Relaxed structures from a DFT study of gaseous Mo(C6H6)2; name: bis(benzene)molybdenum

They can include metastable forms and fragments. An ion may have rearranged or come apart. Learned potentials proposed many of the starting structures.

The neutral form of Mo(C6H6)2 (12 C, 12 H and 1 Mo atoms, singlet), relaxed in ωB97X-D3(BJ):
25
pbc="F F F"
Mo 0 0 0
C -0.802 1.18 -1.755
C -1.412 -0.105 -1.764
C -0.604 -1.275 -1.768
C 0.813 -1.16 -1.764
C 1.423 0.124 -1.756
C 0.615 1.294 -1.75
H -1.423 2.079 -1.732
H -2.5 -0.193 -1.749
H -1.072 -2.261 -1.756
H 1.433 -2.059 -1.748
H 2.511 0.212 -1.733
H 1.083 2.281 -1.724
C -1.18 -0.81 1.751
C 0.1 -1.428 1.752
C 1.275 -0.627 1.76
C 1.17 0.791 1.768
C -0.111 1.408 1.767
C -1.286 0.607 1.758
H -2.083 -1.425 1.725
H 0.181 -2.517 1.728
H 2.259 -1.101 1.742
H 2.072 1.406 1.755
H -0.192 2.497 1.754
H -2.27 1.082 1.738

The cation of Mo(C6H6)2 (12 C, 12 H and 1 Mo atoms, charge +1, doublet), relaxed in ωB97X-D3(BJ):
25
pbc="F F F"
Mo 0 0 0
C 1.429 -1.745 0.247
C 1.963 -0.867 -0.736
C 1.182 -0.509 -1.868
C -0.132 -1.028 -2.018
C -0.667 -1.905 -1.035
C 0.114 -2.264 0.097
H 2.016 -1.995 1.132
H 2.959 -0.441 -0.603
H 1.581 0.189 -2.606
H -0.743 -0.728 -2.871
H -1.689 -2.276 -1.133
H -0.308 -2.911 0.868
C 0.541 1.447 1.662
C -0.555 0.654 2.101
C -1.744 0.594 1.324
C -1.837 1.326 0.108
C -0.741 2.119 -0.33
C 0.448 2.179 0.447
H 1.466 1.466 2.241
H -0.472 0.067 3.017
H -2.573 -0.04 1.644
H -2.737 1.253 -0.505
H -0.801 2.655 -1.278
H 1.301 2.761 0.095
